Computed properties of PdPtNi2Si4 (P1)

This crystal was derived from PtNiSi2 (P21/m; itself a constructed crystal) by replacing 50% of the Pt by Pd in an ordered pattern, then rearranging the Pd and Pt atoms into a pattern of space group P1.

How was it computed?
Our DFT code relaxed the cell in r2SCAN, with our DFT code's soft PAW datasets, plane waves to 500 eV, Gaussian smearing of 0.1 eV. That geometry also served for the hybrid HSE06 (our DFT code).

Computing times, on virtual CPUs of a shared AMD EPYC server
Method | k-points | One run
r2SCAN (our DFT code) | 5×5×4 | 3.5 min on 2 CPUs
r2SCAN (VASP) | 5×5×4 | not given
LAK (VASP) | 5×5×4 | not given
HSE06 (our DFT code) | 5×5×4 | 2.8 min on 12 CPUs
One run is the wall time to compute the 24-atom cell from scratch, at fixed geometry with those k-points, plus any analysis of its bands, orbitals and charges, which differs between methods.

The properties listed below are for a state with no moment on Ni. HSE06 tends to make a metal's bands too wide and its moments too large, so a GGA is often nearer to measurement. The density of states is a broadened average over interpolated bands, and can be 20% or more from the value at the Fermi level itself. The k-mesh alone can make changes of about 3% in the density of states, so its trend here is hardly resolved.

What does the calculation predict?
Property | Method and value
Formation energy (eV/atom) | r2SCAN gives −0.533
Volume per atom (Å³) | r2SCAN gives 13.45
Density of states within 0.4 eV of E_F (states/eV per atom) | r2SCAN gives 0.29, HSE06 gives 0.24

It has no band gap in r2SCAN. It has none in HSE06 either.

What is known of its stability?
At 0 K, the machine-learned potential MACE-MPA-0 finds no imaginary vibration at the zone centre.

Where are the atoms?
The crystal is triclinic (P1). Its primitive cell in POSCAR format:
PdPtNi2Si4
1.0
5.3302 -3.4443 0.0001
-0.0398 3.4418 5.859
-5.3704 -3.4475 5.8638
Si Ni Pd Pt
12 6 3 3
Direct
0.1645 0.9171 0.0022
0.4955 0.5851 0.3371
0.8302 0.2467 0.6711
0.5046 0.4182 0.6619
0.8378 0.0812 0.9973
0.1695 0.7532 0.3298
0.4105 0.8703 0.7103
0.747 0.5331 0.044
0.0776 0.2068 0.3735
0.2534 0.4626 0.9587
0.5872 0.1332 0.2888
0.9233 0.7936 0.6254
0.8572 0.4564 0.8506
0.1919 0.1265 0.1838
0.522 0.793 0.5183
0.8101 0.8726 0.8156
0.1418 0.5429 0.1495
0.478 0.2097 0.482
0.1526 0.5467 0.6501
0.4815 0.2173 0.9773
0.8506 0.4524 0.354
0.8179 0.884 0.3171
0.5184 0.7809 0.0202
0.1803 0.1195 0.6808